Relaxed crystal structures

Ca2GeO4 (I4/mmm), relaxed in r2SCAN+rVV10:
{"group": "I4/mmm", "cell": {"a": 3.718, "c": 11.687}, "sites": [["Ca", "4e", 0, 0, 0.3542], ["Ge", "2a", 0, 0, 0], ["O", "4c", 0, 0.5, 0], ["O", "4e", 0, 0, 0.1616]]}

In2WO4 (P212121), relaxed in r2SCAN+rVV10:
{"group": "P2_12_12_1", "cell": {"a": 7.6, "b": 6.244, "c": 10.967}, "sites": [["In", "4a", 0.7154, 0.2636, 0.6488], ["In", "4a", 0.0016, 0.2226, 1.0335], ["W", "4a", 0.1935, 0.2657, 0.6795], ["O", "4a", -0.0019, 0.1438, 0.7353], ["O", "4a", 0.3188, 0.4032, 0.7961], ["O", "4a", 0.1415, 0.4255, 0.5486], ["O", "4a", 0.3316, 0.0647, 0.6192]]}

Tl2UO4 (Cmce), relaxed in r2SCAN+rVV10:
{"group": "Cmce", "cell": {"a": 5.907, "b": 15.482, "c": 5.701}, "sites": [["Tl", "8f", 0, 0.3298, -0.0492], ["U", "4a", 0, 0, 0], ["O", "8e", 0.25, 0.0513, 0.25], ["O", "8f", 0, 0.1093, -0.1491]]}

Cs2WO4 (Fmm2), relaxed in r2SCAN+rVV10:
{"group": "Fmm2", "cell": {"a": 6.946, "b": 12.705, "c": 7.154}, "sites": [["Cs", "8c", 0, 0.3513, -0.07], ["W", "4a", 0, 0, -0.0385], ["O", "8d", 0.203, 0, 0.1128], ["O", "8c", 0, 0.1224, -0.1628]]}

Cs2UO4 (Pbam), relaxed in r2SCAN+rVV10:
{"group": "Pbam", "cell": {"a": 7.115, "b": 11.455, "c": 3.579}, "sites": [["Cs", "4h", 0.0467, 0.3283, 0.5], ["U", "2a", 0, 0, 0], ["O", "4h", 0.1661, 0.0506, 0.5], ["O", "4g", 0.3802, 0.3511, 0]]}

Cs2WO4 (Cmcm), relaxed in r2SCAN+rVV10:
{"group": "Cmcm", "cell": {"a": 12.217, "b": 7.477, "c": 7.462}, "sites": [["Cs", "8g", 0.1494, 0.137, 0.25], ["W", "4c", 0, 0.6576, 0.25], ["O", "8f", 0, 0.1976, 0.5602], ["O", "8g", 0.1212, 0.525, 0.25]]}
